Relaxed point defects in MnPd2 (Pnma)

Each is one defect in a periodic cell, named by the atoms that it adds and removes. Nearby atoms may have rearranged, and its site needn't be the most stable one. Unless it was free, the lattice is the bulk crystal's, which may come from another functional.

One Mn vacancy (Mn15Pd32, net moment 4.9 μB), relaxed in r2SCAN:
47
Lattice="-5.4653 -8.0086 0 5.4653 -8.0086 0 5.4653 0 8.144" pbc="T T T"
Pd 1.959 -13.006 0.634
Pd -3.506 -9.017 0.634
Pd 1.966 -9.007 0.617
Pd 1.966 -5.008 0.617
Mn -0.791 -13.015 0.758
Mn -0.795 -9.008 0.78
Mn 4.674 -9.008 0.758
Mn -0.795 -5.007 0.78
Pd 0.523 -11.001 1.952
Pd 0.535 -7.007 1.961
Pd 6.011 -7.007 1.959
Pd 0.523 -3.014 1.952
Pd 3.257 -11.014 2.148
Pd 3.276 -7.007 2.105
Pd 3.257 -3.001 2.148
Pd -2.188 -7.007 2.152
Mn 1.948 -13.041 3.334
Mn 1.925 -8.994 3.32
Mn 1.925 -5.021 3.32
Mn 1.948 -0.974 3.334
Pd -0.792 -8.98 3.488
Pd 4.687 -9.01 3.457
Pd -0.792 -5.035 3.488
Pd 4.687 -5.005 3.457
Pd 0.795 -11.017 4.692
Pd 6.26 -11.007 4.692
Pd 0.744 -7.007 4.719
Pd 6.232 -7.007 4.709
Mn 3.543 -11.02 4.841
Mn 3.521 -7.007 4.828
Mn 3.543 -2.995 4.841
Pd 2.239 -13.051 5.993
Pd 2.217 -9.008 6.019
Pd 7.705 -8.973 5.993
Pd 2.217 -5.007 6.019
Pd 4.954 -13.009 6.214
Pd -0.511 -9.015 6.214
Pd 4.954 -9.005 6.213
Pd 4.954 -5.01 6.213
Mn 6.284 -11.001 7.373
Mn 0.812 -7.007 7.397
Mn 6.283 -7.007 7.393
Mn 6.284 -3.014 7.373
Pd 3.521 -11.011 7.53
Pd 3.519 -7.007 7.543
Pd 9.002 -7.007 7.487
Pd 3.521 -3.004 7.53

One Pd vacancy (Mn16Pd31, net moment 0.1 μB), relaxed in r2SCAN:
47
Lattice="-5.4653 -8.0086 0 5.4653 -8.0086 0 5.4653 0 8.144" pbc="T T T"
Pd 1.926 -13.036 0.633
Pd -3.54 -8.988 0.633
Pd 1.961 -9 0.624
Pd 1.961 -5.015 0.624
Mn -0.779 -13.057 0.795
Mn -0.806 -9.005 0.763
Mn 4.687 -8.966 0.795
Mn -0.806 -5.01 0.763
Pd 0.522 -11.018 1.939
Pd 0.518 -7.007 1.937
Pd 0.522 -2.997 1.939
Pd 3.254 -11.009 2.128
Pd -2.276 -7.007 2.138
Pd 3.307 -7.007 2.136
Pd 3.254 -3.006 2.128
Mn 1.919 -13.012 3.299
Mn 1.933 -9 3.312
Mn 1.933 -5.015 3.312
Mn 1.919 -1.003 3.299
Pd 4.697 -9.006 3.445
Pd 4.697 -5.009 3.445
Pd -0.787 -9.006 3.451
Pd -0.787 -5.009 3.451
Pd 6.241 -7.007 4.619
Pd 0.78 -11.005 4.694
Pd 6.245 -11.019 4.694
Pd 0.773 -7.007 4.7
Mn 3.521 -15.016 4.824
Mn 3.536 -11.006 4.832
Mn 3.538 -7.007 4.833
Mn 3.536 -3.009 4.832
Pd 2.206 -13.018 6.003
Pd 2.208 -9.007 6.022
Pd 7.671 -9.006 6.003
Pd 2.208 -5.008 6.022
Pd 4.943 -13.021 6.221
Pd -0.522 -9.003 6.221
Pd 4.941 -9.004 6.201
Pd 4.941 -5.011 6.201
Mn 6.269 -11.008 7.385
Mn 0.805 -7.007 7.402
Mn 6.267 -7.007 7.355
Mn 6.269 -3.007 7.385
Pd 3.52 -11.019 7.529
Pd 3.5 -7.007 7.538
Pd 8.984 -7.007 7.53
Pd 3.52 -2.996 7.529
